Relaxed surfaces of CaIn2P2 (P63/mmc)

Miller indices refer to the conventional cell with roughly a = 4.0 Å, c = 17.4 Å. A slab's termination, or an adsorbate's site, needn't be the most stable one. Unless it was free, the lattice is the bulk crystal's, which may come from another functional.

A (10-10) slab with H added as an adsorbate (Ca12HIn24P24), relaxed in r2SCAN with the first 48 atoms held:
61
Lattice="8.0969 0 0 0 17.4786 0 0 0 26.7069" pbc="T T F"
In 2.024 2.981 6.795
In 6.073 2.981 6.795
In 2.024 5.758 6.795
In 6.073 5.758 6.795
P 0 1.583 7.316
P 4.048 1.583 7.316
P 0 7.156 7.316
P 4.048 7.156 7.316
Ca 2.024 8.907 8.753
Ca 6.073 8.907 8.753
Ca 2.024 17.311 8.753
Ca 6.073 17.311 8.753
In 0 2.951 9.743
In 4.048 2.951 9.743
In 0 5.788 9.743
In 4.048 5.788 9.743
P 0 10.516 9.792
P 4.048 10.516 9.792
P 0 15.702 9.792
P 4.048 15.702 9.792
P 2.024 1.833 10.879
P 6.073 1.833 10.879
P 2.024 6.906 10.879
P 6.073 6.906 10.879
In 2.024 11.711 10.863
In 6.073 11.711 10.863
In 2.024 14.506 10.863
In 6.073 14.506 10.863
Ca 0 0 12.103
Ca 4.048 0 12.103
Ca 0 8.739 12.103
Ca 4.048 8.739 12.103
In 2.024 2.972 13.344
In 6.073 2.972 13.344
In 2.024 5.767 13.344
In 6.073 5.767 13.344
P 2.024 10.573 13.328
P 6.073 10.573 13.328
P 2.024 15.645 13.328
P 6.073 15.645 13.328
P 0 1.777 14.415
P 4.048 1.777 14.415
P 0 6.962 14.415
P 4.048 6.962 14.415
In 0 11.691 14.464
In 4.048 11.691 14.464
In 0 14.527 14.464
In 4.048 14.527 14.464
Ca 2.024 0.105 15.495
Ca 6.073 0.115 15.516
Ca 2.024 8.62 15.498
Ca 6.073 8.626 15.492
P 0.026 10.39 16.847
P 4.021 10.389 16.847
P 0.023 15.815 16.804
P 4.026 15.816 16.806
In 6.072 11.741 17.428
In 2.024 11.938 17.402
In 6.074 14.544 17.469
In 2.026 14.703 18.039
H 2.017 15.091 19.734

A (10-10) slab with H added as an adsorbate (Ca12HIn24P24, net moment 0.9 μB), relaxed in r2SCAN with the first 48 atoms held:
61
Lattice="8.0969 0 0 0 17.4786 0 0 0 26.7069" pbc="T T F"
In 2.024 2.981 6.795
In 6.073 2.981 6.795
In 2.024 5.758 6.795
In 6.073 5.758 6.795
P 0 1.583 7.316
P 4.048 1.583 7.316
P 0 7.156 7.316
P 4.048 7.156 7.316
Ca 2.024 8.907 8.753
Ca 6.073 8.907 8.753
Ca 2.024 17.311 8.753
Ca 6.073 17.311 8.753
In 0 2.951 9.743
In 4.048 2.951 9.743
In 0 5.788 9.743
In 4.048 5.788 9.743
P 0 10.516 9.792
P 4.048 10.516 9.792
P 0 15.702 9.792
P 4.048 15.702 9.792
P 2.024 1.833 10.879
P 6.073 1.833 10.879
P 2.024 6.906 10.879
P 6.073 6.906 10.879
In 2.024 11.711 10.863
In 6.073 11.711 10.863
In 2.024 14.506 10.863
In 6.073 14.506 10.863
Ca 0 0 12.103
Ca 4.048 0 12.103
Ca 0 8.739 12.103
Ca 4.048 8.739 12.103
In 2.024 2.972 13.344
In 6.073 2.972 13.344
In 2.024 5.767 13.344
In 6.073 5.767 13.344
P 2.024 10.573 13.328
P 6.073 10.573 13.328
P 2.024 15.645 13.328
P 6.073 15.645 13.328
P 0 1.777 14.415
P 4.048 1.777 14.415
P 0 6.962 14.415
P 4.048 6.962 14.415
In 0 11.691 14.464
In 4.048 11.691 14.464
In 0 14.527 14.464
In 4.048 14.527 14.464
Ca 2.024 0.153 15.452
Ca 6.073 0.153 15.452
Ca 2.125 8.715 15.49
Ca 5.972 8.715 15.49
H -0.001 6.14 15.575
P 0 10.298 16.872
P 4.048 10.369 16.904
P 0 15.89 16.894
P 4.048 15.869 16.893
In 2.016 14.452 17.333
In 6.081 14.452 17.333
In 1.995 11.698 17.545
In 6.102 11.698 17.545

A (10-10) slab with H added as an adsorbate (Ca12HIn24P24), relaxed in r2SCAN with the first 48 atoms held:
61
Lattice="8.0969 0 0 0 17.4786 0 0 0 26.7069" pbc="T T F"
In 2.024 2.981 6.795
In 6.073 2.981 6.795
In 2.024 5.758 6.795
In 6.073 5.758 6.795
P 0 1.583 7.316
P 4.048 1.583 7.316
P 0 7.156 7.316
P 4.048 7.156 7.316
Ca 2.024 8.907 8.753
Ca 6.073 8.907 8.753
Ca 2.024 17.311 8.753
Ca 6.073 17.311 8.753
In 0 2.951 9.743
In 4.048 2.951 9.743
In 0 5.788 9.743
In 4.048 5.788 9.743
P 0 10.516 9.792
P 4.048 10.516 9.792
P 0 15.702 9.792
P 4.048 15.702 9.792
P 2.024 1.833 10.879
P 6.073 1.833 10.879
P 2.024 6.906 10.879
P 6.073 6.906 10.879
In 2.024 11.711 10.863
In 6.073 11.711 10.863
In 2.024 14.506 10.863
In 6.073 14.506 10.863
Ca 0 0 12.103
Ca 4.048 0 12.103
Ca 0 8.739 12.103
Ca 4.048 8.739 12.103
In 2.024 2.972 13.344
In 6.073 2.972 13.344
In 2.024 5.767 13.344
In 6.073 5.767 13.344
P 2.024 10.573 13.328
P 6.073 10.573 13.328
P 2.024 15.645 13.328
P 6.073 15.645 13.328
P 0 1.777 14.415
P 4.048 1.777 14.415
P 0 6.962 14.415
P 4.048 6.962 14.415
In 0 11.691 14.464
In 4.048 11.691 14.464
In 0 14.527 14.464
In 4.048 14.527 14.464
Ca 2.019 0.187 15.515
Ca 6.031 0.171 15.54
Ca 2.02 8.634 15.488
Ca 6.068 8.629 15.486
P 3.908 15.821 16.792
P 8.075 10.401 16.852
P 4.008 10.475 16.892
In 1.53 14.668 17.109
In 6.079 11.863 17.372
In 1.96 11.907 17.495
In 6.035 14.679 17.549
P 7.868 16.472 17.794
H 7.728 16.959 19.133

A (10-10) slab with CH3 added as an adsorbate (CCa12H3In24P24), relaxed in r2SCAN with the first 48 atoms held:
64
Lattice="8.0969 0 0 0 17.4786 0 0 0 26.7069" pbc="T T F"
In 2.024 2.981 6.795
In 6.073 2.981 6.795
In 2.024 5.758 6.795
In 6.073 5.758 6.795
P 0 1.583 7.316
P 4.048 1.583 7.316
P 0 7.156 7.316
P 4.048 7.156 7.316
Ca 2.024 8.907 8.753
Ca 6.073 8.907 8.753
Ca 2.024 17.311 8.753
Ca 6.073 17.311 8.753
In 0 2.951 9.743
In 4.048 2.951 9.743
In 0 5.788 9.743
In 4.048 5.788 9.743
P 0 10.516 9.792
P 4.048 10.516 9.792
P 0 15.702 9.792
P 4.048 15.702 9.792
P 2.024 1.833 10.879
P 6.073 1.833 10.879
P 2.024 6.906 10.879
P 6.073 6.906 10.879
In 2.024 11.711 10.863
In 6.073 11.711 10.863
In 2.024 14.506 10.863
In 6.073 14.506 10.863
Ca 0 0 12.103
Ca 4.048 0 12.103
Ca 0 8.739 12.103
Ca 4.048 8.739 12.103
In 2.024 2.972 13.344
In 6.073 2.972 13.344
In 2.024 5.767 13.344
In 6.073 5.767 13.344
P 2.024 10.573 13.328
P 6.073 10.573 13.328
P 2.024 15.645 13.328
P 6.073 15.645 13.328
P 0 1.777 14.415
P 4.048 1.777 14.415
P 0 6.962 14.415
P 4.048 6.962 14.415
In 0 11.691 14.464
In 4.048 11.691 14.464
In 0 14.527 14.464
In 4.048 14.527 14.464
Ca 2.024 0.104 15.494
Ca 6.073 0.114 15.517
Ca 2.024 8.621 15.498
Ca 6.073 8.625 15.493
P 0.026 10.385 16.846
P 4.023 10.385 16.846
P 0.021 15.82 16.805
P 4.027 15.82 16.805
In 6.073 11.737 17.427
In 2.024 11.928 17.413
In 6.073 14.541 17.457
In 2.024 14.698 18.043
C 2.017 15.199 20.166
H 2.018 16.283 20.275
H 1.126 14.795 20.645
H 2.901 14.791 20.655

A (10-10) slab with CH3 added as an adsorbate (CCa12H3In24P24, net moment 0.9 μB), relaxed in r2SCAN with the first 48 atoms held:
64
Lattice="8.0969 0 0 0 17.4786 0 0 0 26.7069" pbc="T T F"
In 2.024 2.981 6.795
In 6.073 2.981 6.795
In 2.024 5.758 6.795
In 6.073 5.758 6.795
P 0 1.583 7.316
P 4.048 1.583 7.316
P 0 7.156 7.316
P 4.048 7.156 7.316
Ca 2.024 8.907 8.753
Ca 6.073 8.907 8.753
Ca 2.024 17.311 8.753
Ca 6.073 17.311 8.753
In 0 2.951 9.743
In 4.048 2.951 9.743
In 0 5.788 9.743
In 4.048 5.788 9.743
P 0 10.516 9.792
P 4.048 10.516 9.792
P 0 15.702 9.792
P 4.048 15.702 9.792
P 2.024 1.833 10.879
P 6.073 1.833 10.879
P 2.024 6.906 10.879
P 6.073 6.906 10.879
In 2.024 11.711 10.863
In 6.073 11.711 10.863
In 2.024 14.506 10.863
In 6.073 14.506 10.863
Ca 0 0 12.103
Ca 4.048 0 12.103
Ca 0 8.739 12.103
Ca 4.048 8.739 12.103
In 2.024 2.972 13.344
In 6.073 2.972 13.344
In 2.024 5.767 13.344
In 6.073 5.767 13.344
P 2.024 10.573 13.328
P 6.073 10.573 13.328
P 2.024 15.645 13.328
P 6.073 15.645 13.328
P 0 1.777 14.415
P 4.048 1.777 14.415
P 0 6.962 14.415
P 4.048 6.962 14.415
In 0 11.691 14.464
In 4.048 11.691 14.464
In 0 14.527 14.464
In 4.048 14.527 14.464
Ca 2.025 0.147 15.452
Ca 6.072 0.147 15.452
Ca 2.112 8.713 15.466
Ca 5.984 8.714 15.466
H 0.002 4.986 15.921
C 0.005 6.066 16.079
H 0.891 6.312 16.672
H 7.222 6.315 16.68
P 0 10.287 16.865
P 4.048 10.356 16.892
P 0 15.883 16.897
P 4.048 15.864 16.898
In 2.016 14.439 17.326
In 6.081 14.438 17.325
In 1.997 11.682 17.55
In 6.099 11.681 17.553
